CsBe2I5 (C2)

The starting structure is a guess, made by putting other elements into another crystal's structure, and relaxing or resizing it with learned potentials.

Method
r2SCAN: meta-GGA DFT (our DFT code), gave the structure
HSE06: hybrid DFT (our DFT code), relaxed for itself
PBEsol: plane-wave DFT (our DFT code), relaxed for itself

Computing times, on virtual CPUs of a shared AMD EPYC server
Method | k-points | One run
r2SCAN (our DFT code) | 5×5×3 | 78 s on 1 CPU
r2SCAN (GPAW) | 5×5×3 | not given
PBEsol (our DFT code) | 5×5×3 | 46 s on 1 CPU
SCAN (GPAW) | 5×5×3 | not given
HSE06 (our DFT code) | 5×5×3 | 62 s on 4 CPUs
HSE12+SOC (our DFT code) | 3×3×2 | 3.5 min on 4 CPUs
One run is the wall time to compute the 8-atom cell from scratch, at fixed geometry with those k-points, plus any analysis of its bands, orbitals and charges, which differs between methods. Semilocal runs correct the energies, forces and stresses of HSE12+SOC (our DFT code) for a coarse k-mesh, and a single run's time leaves them out.

Spin-orbit coupling is left out of the properties listed below, though the crystal holds I. The formation energy's elemental references include the I2 molecule.

Structure
The crystal is monoclinic (C2). Its primitive cell in fractional coordinates:
a, b, c = 6.828, 6.828, 8.348 Å; α, β, γ = 97.62°, 97.62°, 54.02°
Be 0.4862 0.844 0.5877
Be 0.156 0.5138 0.4123
I 0.0967 0.9033 0.5
I 0.6602 0.6668 0.8375
I 0.3332 0.3398 0.1625
I 0.7412 0.6211 0.3614
I 0.3789 0.2588 0.6386
Cs 0.9996 0.0004 0

Be has 4 I at 2.36 to 2.46 Å.

Properties
Property | Method and value
Band gap (eV) | r2SCAN gives 4.58, HSE06 gives 5.10, PBEsol gives 3.87
Formation energy (eV/atom) | r2SCAN gives −1.119, HSE06 gives −1.035, PBEsol gives −1.026
Volume per atom (Å³) | r2SCAN gives 38.93, HSE06 gives 40.11, PBEsol gives 36.58
Mean static permittivity | PBEsol gives 6.9
Bulk modulus (GPa) | r2SCAN gives 10, HSE06 gives 8, PBEsol gives 10
Harmonic-mean electron mass (m_e) | r2SCAN gives 0.487, HSE06 gives 0.411, PBEsol gives 0.471

In r2SCAN the gap is direct; the valence edge is mainly I p. GAM in the program VASP disagrees on the formation energy, giving −0.710 eV/atom.

Stability
At 0 K, PBEsol finds no imaginary vibration at the zone centre.